Relaxed crystal structures

LuPdSb (F-43m), relaxed in r2SCAN:
{"group": "F-43m", "cell": {"a": 6.483}, "sites": [["Lu", "4a", 0, 0, 0], ["Pd", "4c", 0.25, 0.25, 0.25], ["Sb", "4b", 0.5, 0.5, 0.5]]}

LiZnSb (F-43m), relaxed in r2SCAN:
{"group": "F-43m", "cell": {"a": 6.344}, "sites": [["Zn", "4a", 0, 0, 0], ["Sb", "4c", 0.25, 0.25, 0.25], ["Li", "4b", 0.5, 0.5, 0.5]]}

LiZnSb (P63mc), relaxed in r2SCAN:
{"group": "P6_3mc", "cell": {"a": 4.42, "c": 7.173}, "sites": [["Zn", "2b", "1/3", "2/3", 0], ["Sb", "2b", "1/3", "2/3", 0.3824], ["Li", "2a", 0, 0, 0.667]]}

LiBaSb (P63/mmc), relaxed in r2SCAN:
{"group": "P6_3/mmc", "cell": {"a": 4.922, "c": 9.188}, "sites": [["Ba", "2a", 0, 0, 0], ["Sb", "2c", "1/3", "2/3", 0.25], ["Li", "2d", "1/3", "2/3", 0.75]]}

LiBaSb (Pnma), relaxed in r2SCAN:
{"group": "Pnma", "cell": {"a": 8.502, "b": 5.029, "c": 8.71}, "sites": [["Ba", "4c", 0.0008, 0.25, 0.7085], ["Li", "4c", 0.1602, 0.25, 0.0754], ["Sb", "4c", 0.2841, 0.25, 0.408]]}

NaBaSb (P-62m), relaxed in r2SCAN:
{"group": "P-62m", "cell": {"a": 8.539, "c": 5.066}, "sites": [["Ba", "3f", 0.5827, 0, 0], ["Na", "3g", 0.2406, 0, 0.5], ["Sb", "1a", 0, 0, 0], ["Sb", "2d", "1/3", "2/3", 0.5]]}

RbZnSb (P63/mmc), relaxed in r2SCAN:
{"group": "P6_3/mmc", "cell": {"a": 4.548, "c": 11.271}, "sites": [["Rb", "2a", 0, 0, 0], ["Sb", "2c", "1/3", "2/3", 0.25], ["Zn", "2d", "1/3", "2/3", 0.75]]}

CsZnSb (P63/mmc), relaxed in r2SCAN:
{"group": "P6_3/mmc", "cell": {"a": 4.566, "c": 12.151}, "sites": [["Cs", "2a", 0, 0, 0], ["Sb", "2c", "1/3", "2/3", 0.25], ["Zn", "2d", "1/3", "2/3", 0.75]]}

CsZnSb (P4/nmm), relaxed in r2SCAN:
{"group": "P4/nmm", "origin": 2, "cell": {"a": 4.769, "c": 8.879}, "sites": [["Zn", "2a", 0.75, 0.25, 0], ["Sb", "2c", 0.25, 0.25, 0.1659], ["Cs", "2c", 0.25, 0.25, 0.6575]]}
